Relaxed surfaces of SiC (R3m)

Miller indices refer to the conventional cell with roughly a = 3.1 Å, c = 22.6 Å. A slab's termination, or an adsorbate's site, needn't be the most stable one. Unless it was free, the lattice is the bulk crystal's, which may come from another functional.

A (11-20) slab (18 C and 18 Si atoms), relaxed in r2SCAN:
36
Lattice="5.3292 0 0 1.7764 7.5627 0 0 0 21.4121" pbc="T T F"
C 5.343 1.854 6.836
C 1.766 4.333 6.902
C 5.374 6.87 6.927
Si 5.166 0.117 7.072
Si 1.6 2.605 7.102
Si 5.519 5.134 7.082
Si 4.45 2.513 8.324
Si 2.677 5.026 8.347
C 2.691 1.864 8.39
C 4.435 4.398 8.382
C 2.686 6.914 8.368
Si 4.441 7.548 8.364
Si 5.328 0.004 9.942
C 5.333 1.894 9.922
C 1.794 4.416 9.936
Si 5.343 5.043 9.949
C 5.328 6.939 9.945
Si 1.785 2.52 9.954
Si 2.664 0.004 11.47
C 2.668 1.894 11.49
Si 4.449 2.52 11.458
C 4.458 4.416 11.476
Si 2.678 5.043 11.464
C 2.664 6.939 11.467
C 5.356 1.864 13.022
C 1.771 4.398 13.03
C 5.351 6.914 13.044
Si 1.776 7.548 13.048
Si 1.786 2.513 13.088
Si 5.342 5.026 13.065
Si 2.501 0.117 14.34
Si 4.264 2.605 14.31
Si 2.854 5.134 14.33
C 4.431 4.333 14.51
C 2.709 6.87 14.485
C 2.679 1.854 14.576

A (11-20) slab with H added as an adsorbate (36 C, 1 H and 36 Si atoms, net moment 1 μB), relaxed in r2SCAN with the first 36 atoms held:
73
Lattice="-3.5528 7.5627 0 -7.1056 -7.5627 0 0 0 21.4121" pbc="T T F"
C -7.092 -5.709 5.586
C -5.315 1.854 5.586
C -5.339 -3.23 5.652
C -7.061 -0.692 5.677
C -1.732 -0.692 5.677
C -3.563 4.333 5.652
Si -6.916 -2.429 5.832
Si -5.492 0.117 5.822
Si -0.163 0.117 5.822
Si -5.14 5.134 5.832
Si -5.506 -4.958 5.852
Si -3.729 2.605 5.852
Si -7.984 -5.05 7.074
C -7.999 -3.165 7.132
Si -4.429 -2.537 7.097
C -9.749 -0.648 7.118
C -4.42 -0.648 7.118
Si -7.994 -0.015 7.114
Si -2.665 -0.015 7.114
C -7.967 1.864 7.14
C -2.638 1.864 7.14
Si -6.208 2.513 7.074
C -6.223 4.398 7.132
Si -2.652 5.026 7.097
C -7.102 -5.669 8.672
Si -5.321 -5.042 8.704
C -5.312 -3.147 8.686
Si -7.092 -2.52 8.699
C -7.107 -0.624 8.695
C -1.777 -0.624 8.695
Si -5.33 0.004 8.692
Si -0.001 0.004 8.692
C -5.326 1.894 8.672
Si -3.544 2.52 8.704
C -3.535 4.416 8.686
Si -5.315 5.043 8.699
Si -7.983 -5.039 10.202
C -7.98 -3.145 10.229
Si -4.429 -2.516 10.216
C -9.77 -0.622 10.216
C -4.44 -0.623 10.215
Si -7.991 0.002 10.221
Si -2.657 -0.015 10.247
C -7.991 1.892 10.238
C -2.65 1.883 10.232
Si -6.211 2.522 10.207
C -6.201 4.416 10.225
Si -2.651 5.047 10.212
C -7.076 -5.701 11.76
Si -5.314 -5.046 11.83
C -5.339 -3.167 11.776
Si -7.087 -2.527 11.811
C -7.075 -0.643 11.79
C -1.769 -0.633 11.796
Si -5.306 -0.026 11.811
C -5.305 1.861 11.772
Si -3.561 2.508 11.777
C -3.563 4.39 11.783
Si -5.325 5.041 11.817
Si -3.569 7.54 11.793
Si -8.107 -4.939 13.063
Si -4.287 -2.424 13.111
Si -8.149 0.118 13.082
Si -6.4 2.609 13.056
Si -2.482 5.146 13.071
C -9.719 -0.688 13.221
C -4.402 -0.692 13.24
C -2.582 1.777 13.197
C -6.245 4.334 13.247
C -8.01 -3.217 13.265
C -7.985 1.855 13.322
Si -2.701 -0.066 13.391
H -1.967 -0.494 14.603

A (11-20) slab with H added as an adsorbate (36 C, 1 H and 36 Si atoms, net moment 1 μB), relaxed in r2SCAN with the first 36 atoms held:
73
Lattice="-3.5528 7.5627 0 -7.1056 -7.5627 0 0 0 21.4121" pbc="T T F"
C -7.092 -5.709 5.586
C -5.315 1.854 5.586
C -5.339 -3.23 5.652
C -7.061 -0.692 5.677
C -1.732 -0.692 5.677
C -3.563 4.333 5.652
Si -6.916 -2.429 5.832
Si -5.492 0.117 5.822
Si -0.163 0.117 5.822
Si -5.14 5.134 5.832
Si -5.506 -4.958 5.852
Si -3.729 2.605 5.852
Si -7.984 -5.05 7.074
C -7.999 -3.165 7.132
Si -4.429 -2.537 7.097
C -9.749 -0.648 7.118
C -4.42 -0.648 7.118
Si -7.994 -0.015 7.114
Si -2.665 -0.015 7.114
C -7.967 1.864 7.14
C -2.638 1.864 7.14
Si -6.208 2.513 7.074
C -6.223 4.398 7.132
Si -2.652 5.026 7.097
C -7.102 -5.669 8.672
Si -5.321 -5.042 8.704
C -5.312 -3.147 8.686
Si -7.092 -2.52 8.699
C -7.107 -0.624 8.695
C -1.777 -0.624 8.695
Si -5.33 0.004 8.692
Si -0.001 0.004 8.692
C -5.326 1.894 8.672
Si -3.544 2.52 8.704
C -3.535 4.416 8.686
Si -5.315 5.043 8.699
Si -7.987 -5.04 10.208
C -7.977 -3.148 10.224
Si -4.427 -2.515 10.21
C -9.769 -0.623 10.216
C -4.44 -0.622 10.214
Si -7.988 -0.016 10.242
Si -2.663 0.004 10.221
C -7.979 1.883 10.241
C -2.664 1.893 10.24
Si -6.207 2.525 10.201
C -6.202 4.418 10.227
Si -2.653 5.046 10.217
C -7.075 -5.701 11.777
Si -5.324 -5.059 11.78
C -5.337 -3.173 11.779
Si -7.097 -2.521 11.809
C -7.094 -0.636 11.781
C -1.749 -0.641 11.789
Si -10.637 -0.023 11.809
Si -5.345 -0.023 11.788
C -5.314 1.862 11.764
Si -3.547 2.517 11.832
C -3.563 4.398 11.777
Si -5.311 5.037 11.81
Si -8.18 -4.949 13.052
Si -4.254 -2.411 13.063
Si -2.822 0.121 13.08
Si -6.341 2.622 13.066
Si -2.509 5.135 13.117
C -8.013 -3.224 13.247
C -9.727 -0.692 13.232
C -4.394 -0.683 13.221
Si -8.025 -0.063 13.345
C -7.959 1.827 13.333
C -2.659 1.858 13.321
C -6.233 4.346 13.263
H -8.467 2.239 14.212

A (11-20) slab with H added as an adsorbate (36 C, 1 H and 36 Si atoms, net moment 1 μB), relaxed in r2SCAN with the first 36 atoms held:
73
Lattice="-3.5528 7.5627 0 -7.1056 -7.5627 0 0 0 21.4121" pbc="T T F"
C -7.092 -5.709 5.586
C -5.315 1.854 5.586
C -5.339 -3.23 5.652
C -7.061 -0.692 5.677
C -1.732 -0.692 5.677
C -3.563 4.333 5.652
Si -6.916 -2.429 5.832
Si -5.492 0.117 5.822
Si -0.163 0.117 5.822
Si -5.14 5.134 5.832
Si -5.506 -4.958 5.852
Si -3.729 2.605 5.852
Si -7.984 -5.05 7.074
C -7.999 -3.165 7.132
Si -4.429 -2.537 7.097
C -9.749 -0.648 7.118
C -4.42 -0.648 7.118
Si -7.994 -0.015 7.114
Si -2.665 -0.015 7.114
C -7.967 1.864 7.14
C -2.638 1.864 7.14
Si -6.208 2.513 7.074
C -6.223 4.398 7.132
Si -2.652 5.026 7.097
C -7.102 -5.669 8.672
Si -5.321 -5.042 8.704
C -5.312 -3.147 8.686
Si -7.092 -2.52 8.699
C -7.107 -0.624 8.695
C -1.777 -0.624 8.695
Si -5.33 0.004 8.692
Si -0.001 0.004 8.692
C -5.326 1.894 8.672
Si -3.544 2.52 8.704
C -3.535 4.416 8.686
Si -5.315 5.043 8.699
Si -7.981 -5.042 10.208
C -7.971 -3.146 10.227
Si -4.429 -2.516 10.207
C -9.77 -0.623 10.215
C -4.442 -0.622 10.218
Si -7.991 0.004 10.223
Si -2.669 0.011 10.215
C -7.987 1.891 10.236
C -2.657 1.898 10.236
Si -6.205 2.506 10.226
C -6.208 4.409 10.234
Si -2.647 5.046 10.213
C -7.073 -5.693 11.766
Si -5.296 -5.067 11.843
C -5.315 -3.176 11.772
Si -7.082 -2.534 11.812
C -7.082 -0.648 11.794
C -1.757 -0.643 11.79
Si -5.334 0.006 11.794
C -5.308 1.879 11.768
Si -3.551 2.51 11.829
C -3.562 4.399 11.783
Si -5.314 5.036 11.77
Si -3.549 7.555 11.794
Si -8.161 -4.952 13.05
Si -4.288 -2.409 13.065
Si -8.161 0.132 13.094
Si -2.831 0.139 13.078
Si -2.464 5.14 13.076
C -9.733 -0.691 13.229
C -4.396 -0.681 13.237
C -7.993 -3.224 13.254
C -7.962 1.861 13.315
C -2.644 1.868 13.321
Si -6.26 2.479 13.296
C -6.212 4.365 13.31
H -5.7 4.769 14.19

A (11-20) slab (36 C and 36 Si atoms), relaxed in HSE06+D4 with the first 36 atoms held:
72
Lattice="-3.5528 7.5627 0 -7.1056 -7.5627 0 0 0 21.4121" pbc="T T F"
C -7.092 -5.709 5.586
C -5.315 1.854 5.586
C -5.339 -3.23 5.652
C -7.061 -0.692 5.677
C -1.732 -0.692 5.677
C -3.563 4.333 5.652
Si -6.916 -2.429 5.832
Si -5.492 0.117 5.822
Si -0.163 0.117 5.822
Si -5.14 5.134 5.832
Si -5.506 -4.958 5.852
Si -3.729 2.605 5.852
Si -7.984 -5.05 7.074
C -7.999 -3.165 7.132
Si -4.429 -2.537 7.097
C -9.749 -0.648 7.118
C -4.42 -0.648 7.118
Si -7.994 -0.015 7.114
Si -2.665 -0.015 7.114
C -7.967 1.864 7.14
C -2.638 1.864 7.14
Si -6.208 2.513 7.074
C -6.223 4.398 7.132
Si -2.652 5.026 7.097
C -7.102 -5.669 8.672
Si -5.321 -5.042 8.704
C -5.312 -3.147 8.686
Si -7.092 -2.52 8.699
C -7.107 -0.624 8.695
C -1.777 -0.624 8.695
Si -5.33 0.004 8.692
Si -0.001 0.004 8.692
C -5.326 1.894 8.672
Si -3.544 2.52 8.704
C -3.535 4.416 8.686
Si -5.315 5.043 8.699
Si -7.989 -5.041 10.191
C -7.98 -3.148 10.209
Si -4.425 -2.518 10.197
C -9.766 -0.625 10.2
C -4.437 -0.625 10.2
Si -7.995 0.004 10.205
Si -2.665 0.004 10.205
C -7.989 1.893 10.224
C -2.66 1.893 10.224
Si -6.213 2.521 10.191
C -6.204 4.415 10.209
Si -2.649 5.044 10.197
C -7.078 -5.701 11.744
C -5.302 1.862 11.744
Si -5.323 -5.048 11.805
C -5.338 -3.165 11.752
Si -7.093 -2.539 11.784
C -7.079 -0.651 11.767
C -1.75 -0.651 11.767
Si -5.328 -0.016 11.767
Si -3.547 2.515 11.805
C -3.562 4.397 11.752
Si -5.316 5.024 11.784
Si -3.552 7.546 11.767
Si -8.178 -4.955 13.009
Si -4.243 -2.424 13.028
Si -8.159 0.12 13.041
Si -2.829 0.12 13.041
Si -6.402 2.608 13.009
Si -2.467 5.139 13.028
C -8.007 -3.232 13.222
C -9.721 -0.693 13.197
C -4.392 -0.693 13.197
C -6.23 4.331 13.222
C -7.978 1.851 13.282
C -2.649 1.851 13.282

A (11-20) slab with H added as an adsorbate (36 C, 1 H and 36 Si atoms, net moment 1 μB), relaxed in HSE06+D4 with the first 36 atoms held:
73
Lattice="-3.5528 7.5627 0 -7.1056 -7.5627 0 0 0 21.4121" pbc="T T F"
C -7.092 -5.709 5.586
C -5.315 1.854 5.586
C -5.339 -3.23 5.652
C -7.061 -0.692 5.677
C -1.732 -0.692 5.677
C -3.563 4.333 5.652
Si -6.916 -2.429 5.832
Si -5.492 0.117 5.822
Si -0.163 0.117 5.822
Si -5.14 5.134 5.832
Si -5.506 -4.958 5.852
Si -3.729 2.605 5.852
Si -7.984 -5.05 7.074
C -7.999 -3.165 7.132
Si -4.429 -2.537 7.097
C -9.749 -0.648 7.118
C -4.42 -0.648 7.118
Si -7.994 -0.015 7.114
Si -2.665 -0.015 7.114
C -7.967 1.864 7.14
C -2.638 1.864 7.14
Si -6.208 2.513 7.074
C -6.223 4.398 7.132
Si -2.652 5.026 7.097
C -7.102 -5.669 8.672
Si -5.321 -5.042 8.704
C -5.312 -3.147 8.686
Si -7.092 -2.52 8.699
C -7.107 -0.624 8.695
C -1.777 -0.624 8.695
Si -5.33 0.004 8.692
Si -0.001 0.004 8.692
C -5.326 1.894 8.672
Si -3.544 2.52 8.704
C -3.535 4.416 8.686
Si -5.315 5.043 8.699
Si -7.991 -5.039 10.191
C -7.982 -3.149 10.208
Si -4.425 -2.514 10.194
C -9.765 -0.625 10.198
C -4.434 -0.623 10.197
Si -7.988 -0.015 10.227
Si -2.662 0.004 10.205
C -7.978 1.881 10.226
C -2.663 1.891 10.224
Si -6.211 2.526 10.184
C -6.206 4.417 10.211
Si -2.651 5.047 10.201
C -7.075 -5.703 11.749
C -5.313 1.859 11.735
C -3.566 4.396 11.748
Si -5.33 -5.057 11.75
C -5.341 -3.174 11.751
Si -7.097 -2.522 11.779
C -7.089 -0.638 11.752
C -1.743 -0.644 11.762
Si -10.635 -0.025 11.778
Si -5.344 -0.026 11.758
Si -3.55 2.518 11.799
Si -5.31 5.036 11.78
Si -8.19 -4.947 13.001
Si -4.245 -2.408 13.011
Si -2.824 0.123 13.031
Si -6.352 2.627 13.011
Si -2.498 5.139 13.063
C -8.014 -3.228 13.211
C -9.724 -0.696 13.195
C -4.389 -0.685 13.184
C -6.234 4.342 13.226
Si -8.023 -0.064 13.306
C -7.962 1.828 13.29
C -2.659 1.855 13.278
H -8.457 2.237 14.176
